Relaxed structures from a DFT study of these cases:
- solid Mn(CO)5Br; molecular crystal, 4 formula units per primitive cell
- gaseous Mn(CO)5Br; 4 formula units per primitive cell

They can include metastable forms, forms that only their symmetry keeps from distorting, and reference structures, such as a clean host or a free molecule. Many lattices were held, and may come from another functional.

The crystal (Mn(CO)5Br), relaxed in rev-vdW-DF2 with the lattice free:
{"group": "Pnma", "cell": {"a": 11.642, "b": 11.244, "c": 6.011}, "sites": [["Br", "4c", 0.2459, 0.25, 0.3857], ["C", "4c", 0.026, 0.25, 0.8061], ["C", "8d", 0.0325, 0.1309, 0.1843], ["C", "8d", 0.2142, 0.1337, 0.9338], ["Mn", "4c", 0.1171, 0.25, 0.0473], ["O", "4c", 0.0344, 0.75, 0.3476], ["O", "8d", 0.0169, 0.5531, 0.7353], ["O", "8d", 0.2249, 0.5613, 0.3677]]}

A free molecule (1 Br, 5 C, 1 Mn and 5 O atoms), relaxed in rev-vdW-DF2:
12
pbc="F F F"
O -0.46 2.333 1.67
O 2.145 1.253 -1.698
O -2.035 0.715 -2.099
O 2.133 -1.212 1.743
O -2.047 -1.75 1.343
Br 0.407 -2.064 -1.476
C -0.277 1.402 1.003
C 1.325 0.768 -1.052
C -1.254 0.436 -1.299
C 1.317 -0.753 1.072
C -1.262 -1.085 0.825
Mn 0.008 -0.043 -0.031
